Relaxed crystal structures

MnNbO4 (I-4m2), relaxed in r2SCAN:
{"group": "I-4m2", "cell": {"a": 3.829, "c": 10.015}, "sites": [["Mn", "2a", 0, 0, 0], ["Nb", "2c", 0, 0.5, 0.25], ["O", "4e", 0, 0, 0.2148], ["O", "4f", 0, 0.5, 0.0471]]}

Mn2TeO6 (P312), relaxed in r2SCAN:
{"group": "P312", "cell": {"a": 4.997, "c": 4.612}, "sites": [["Mn", "1a", 0, 0, 0], ["Mn", "1d", "1/3", "2/3", 0.5], ["Te", "1f", "2/3", "1/3", 0.5], ["O", "6l", 0.357, 0.9955, 0.2732]]}

LiMn2O4 (Fd-3m), relaxed in r2SCAN:
{"group": "Fd-3m", "origin": 2, "cell": {"a": 8.066}, "sites": [["Li", "8a", 0.125, 0.125, 0.125], ["Mn", "16d", 0.5, 0.5, 0.5], ["O", "32e", 0.2628, 0.2628, 0.2628]]}

MnNbO4 (I-4m2), relaxed in r2SCAN:
{"group": "I-4m2", "cell": {"a": 3.866, "c": 9.346}, "sites": [["Mn", "2a", 0, 0, 0], ["Nb", "2c", 0, 0.5, 0.25], ["O", "4e", 0, 0, 0.2056], ["O", "4f", 0, 0.5, 0.036]]}

MnBO3 (R-3), relaxed in r2SCAN:
{"group": "R-3", "cell": {"a": 4.61, "c": 14.645}, "sites": [["Mn", "3a", 0, 0, 0], ["Mn", "3b", 0, 0, 0.5], ["B", "6c", 0, 0, 0.2403], ["O", "18f", 0.284, 0.9733, 0.243]]}

MnBO3 (R-3), relaxed in HSE06:
{"group": "R-3", "cell": {"a": 4.616, "c": 14.808}, "sites": [["Mn", "3a", 0, 0, 0], ["Mn", "3b", 0, 0, 0.5], ["B", "6c", 0, 0, 0.2384], ["O", "18f", 0.2804, 0.9688, 0.2415]]}

Mn2TeO6 (P-31c), relaxed in r2SCAN:
{"group": "P-31c", "cell": {"a": 4.998, "c": 9.216}, "sites": [["Mn", "2b", 0, 0, 0], ["Te", "2c", "1/3", "2/3", 0.25], ["Mn", "2d", "2/3", "1/3", 0.25], ["O", "12i", 0.3617, 0.0047, 0.1366]]}

Mn5Sb2O12 (R-3), relaxed in r2SCAN:
{"group": "R-3", "cell": {"a": 5.091, "c": 27.906}, "sites": [["Mn", "3a", 0, 0, 0], ["Mn", "6c", 0, 0, 0.1505], ["Mn", "6c", 0, 0, 0.2554], ["Sb", "6c", 0, 0, 0.414], ["O", "18f", 0.3563, 0.0111, 0.0445], ["O", "18f", 0.3837, 0.3659, 0.1211]]}

Mn5Sb2O12 (I41/acd), relaxed in r2SCAN:
{"group": "I4_1/acd", "origin": 2, "cell": {"a": 9.767, "c": 18.094}, "sites": [["Mn", "8b", 0, 0.25, 0.125], ["Sb", "16c", 0, 0, 0], ["Mn", "16e", 0.25, 0.2104, 0], ["Mn", "16f", 0.2197, 0.4697, 0.125], ["O", "32g", 0.1266, 0.8437, 0.9587], ["O", "32g", 0.1499, 0.0771, 0.0567], ["O", "32g", 0.0861, 0.0894, 0.9142]]}
